Relaxed structures from a DFT study of gaseous HfCp2Br2; name: dibromobis(cyclopentadienyl)hafnium

They can include metastable forms and fragments. An ion may have rearranged or come apart. Learned potentials proposed many of the starting structures.

The neutral form of HfCp2Br2 (2 Br, 10 C, 10 H and 1 Hf atoms, singlet), relaxed in ωB97X-D3(BJ):
23
pbc="F F F"
Hf 0.343 0.562 -0.108
C -1.988 0.785 -0.98
C -1.757 -0.592 -0.777
C -0.742 -1.007 -1.687
C -0.386 0.115 -2.477
C -1.132 1.225 -2.028
H -2.68 1.411 -0.418
H -2.263 -1.225 -0.05
H -0.338 -2.014 -1.79
H 0.372 0.129 -3.257
H -1.047 2.247 -2.395
C 0.451 -1.559 1.188
C 1.785 -1.121 1.049
C 1.928 0.091 1.781
C 0.686 0.387 2.381
C -0.243 -0.611 1.993
H 0.027 -2.463 0.752
H 2.565 -1.605 0.463
H 2.831 0.697 1.84
H 0.464 1.26 2.991
H -1.289 -0.661 2.294
Br 2.515 0.978 -1.396
Br -0.102 2.971 0.634

The cation of HfCp2Br2 (2 Br, 10 C, 10 H and 1 Hf atoms, charge +1, doublet), relaxed in ωB97X-D3(BJ):
23
pbc="F F F"
Hf 0.445 0.694 -0.042
C -1.816 0.758 -1.179
C -1.56 -0.61 -0.969
C -0.4 -0.983 -1.76
C 0.011 0.141 -2.472
C -0.871 1.234 -2.125
H -2.614 1.345 -0.725
H -2.174 -1.292 -0.382
H 0.025 -1.983 -1.836
H 0.831 0.195 -3.186
H -0.82 2.245 -2.53
C 0.203 -1.535 1.148
C 1.562 -1.163 1.22
C 1.65 0.003 2.022
C 0.321 0.365 2.436
C -0.569 -0.568 1.892
H -0.186 -2.443 0.688
H 2.401 -1.683 0.757
H 2.566 0.532 2.287
H 0.063 1.211 3.071
H -1.646 -0.596 2.055
Br 2.711 1.111 -0.979
Br -0.134 3.024 0.612

The anion of HfCp2Br2 (2 Br, 10 C, 10 H and 1 Hf atoms, charge -1, doublet), relaxed in ωB97X-D3(BJ):
23
pbc="F F F"
Hf 0.292 0.48 -0.092
C -2.003 0.472 -0.938
C -1.528 -0.873 -0.974
C -0.491 -0.961 -1.955
C -0.362 0.324 -2.547
C -1.273 1.2 -1.928
H -2.799 0.868 -0.309
H -1.925 -1.698 -0.387
H 0.079 -1.85 -2.221
H 0.387 0.608 -3.283
H -1.351 2.269 -2.114
C 0.145 -1.432 1.408
C 1.526 -1.266 1.094
C 1.954 -0.054 1.719
C 0.856 0.515 2.391
C -0.279 -0.314 2.192
H -0.465 -2.29 1.135
H 2.153 -1.946 0.519
H 2.941 0.395 1.621
H 0.854 1.48 2.895
H -1.279 -0.137 2.587
Br 2.593 1.128 -1.326
Br -0.022 3.081 0.514
